Relaxed surfaces of ScNdP2O8 (I-4m2)

Miller indices refer to the conventional cell with roughly a = 6.9 Å, c = 6.0 Å. A slab's termination, or an adsorbate's site, needn't be the most stable one. Unless it was free, the lattice is the bulk crystal's, which may come from another functional.

A (100) slab (3 Nd, 24 O, 6 P and 3 Sc atoms), relaxed in r2SCAN:
36
Lattice="5.9808 0 0 0 6.9115 0 0 0 24.9242" pbc="T T F"
O 1.132 3.456 7.829
O 0.642 0 7.902
O 4.945 2.298 8.786
P 5.967 3.456 8.844
O 4.945 4.614 8.786
Nd 4.564 0 9.016
P 1.533 0 9.114
O 2.48 1.238 9.138
O 2.48 5.673 9.138
Sc 2.809 3.456 9.152
O 0.848 3.456 10.157
O 0.588 0 10.366
O 3.516 3.456 11.215
O 4.036 0 11.296
Sc 0.013 0 12.462
P 3.027 0 12.462
O 2.038 1.177 12.462
O 5.355 2.213 12.462
Nd 1.426 3.456 12.462
P 4.441 3.456 12.462
O 5.355 4.699 12.462
O 2.038 5.734 12.462
O 4.036 0 13.628
O 3.516 3.456 13.709
O 0.588 0 14.559
O 0.848 3.456 14.767
P 1.533 0 15.81
O 2.48 1.238 15.786
Sc 2.809 3.456 15.772
O 2.48 5.673 15.786
Nd 4.564 0 15.908
O 4.945 2.298 16.139
P 5.967 3.456 16.08
O 4.945 4.614 16.139
O 0.642 0 17.022
O 1.132 3.456 17.096

A (310) slab (5 Nd, 40 O, 10 P and 5 Sc atoms), relaxed in r2SCAN with the first 24 atoms held:
60
Lattice="5.9808 0 0 -2.9904 10.928 0 0 0 27.6423" pbc="T T F"
O 2.415 4.461 11.749
P 1.495 3.278 12.143
Nd 4.486 3.278 12.143
O -1.988 10.56 12.131
O 1.002 6.925 12.155
O 2.415 2.096 12.537
O 4.979 1.105 12.868
O 3.566 7.255 13.146
P 0 0 13.236
Sc 2.99 0 13.236
O 0.576 3.673 13.325
O 1.988 9.823 13.604
O -0.576 8.832 13.935
O 1.002 0.368 14.341
O 3.993 4.003 14.317
P -1.495 7.65 14.329
Nd 1.495 7.65 14.329
O -0.576 6.467 14.723
O 1.988 5.476 15.053
O 3.566 0.699 15.332
Sc 0 4.371 15.421
P 2.99 4.371 15.421
O 3.566 8.044 15.511
O 1.988 3.267 15.79
O 4.226 1.972 7.759
O 1.893 3.177 8.355
P 3.046 2.225 8.727
O 0.71 9.438 8.9
Sc 0.049 2.085 9.042
O 2.127 0.988 9.074
O 5.538 0.091 9.658
O 1.17 6.212 9.931
O 3.934 2.636 9.959
Nd -1.341 9.825 9.963
P 1.592 9.838 10.048
O 2.553 8.685 10.463
O -0.966 7.597 10.557
P 0.068 6.516 10.945
O 0.582 2.848 10.966
Sc 2.873 6.611 11.16
O 0.65 10.245 11.232
O -0.933 5.396 11.289
O -0.508 2.263 16.12
Nd 1.557 1.091 16.547
P 4.505 1.101 16.509
O 4 4.748 16.521
O 0.814 8.409 16.514
O 2.452 10.837 16.879
O 0.504 5.042 17.424
Sc 2.743 8.718 17.495
O -1.096 9.901 17.475
O 3.605 1.501 17.653
P -0.069 8.784 17.758
O -1.096 7.686 18.148
O 2.35 6.684 18.209
P 1.438 5.466 18.626
Nd 4.432 5.481 18.655
O 1.051 9.11 18.747
O 2.42 4.369 19.008
O 0.471 5.79 19.752
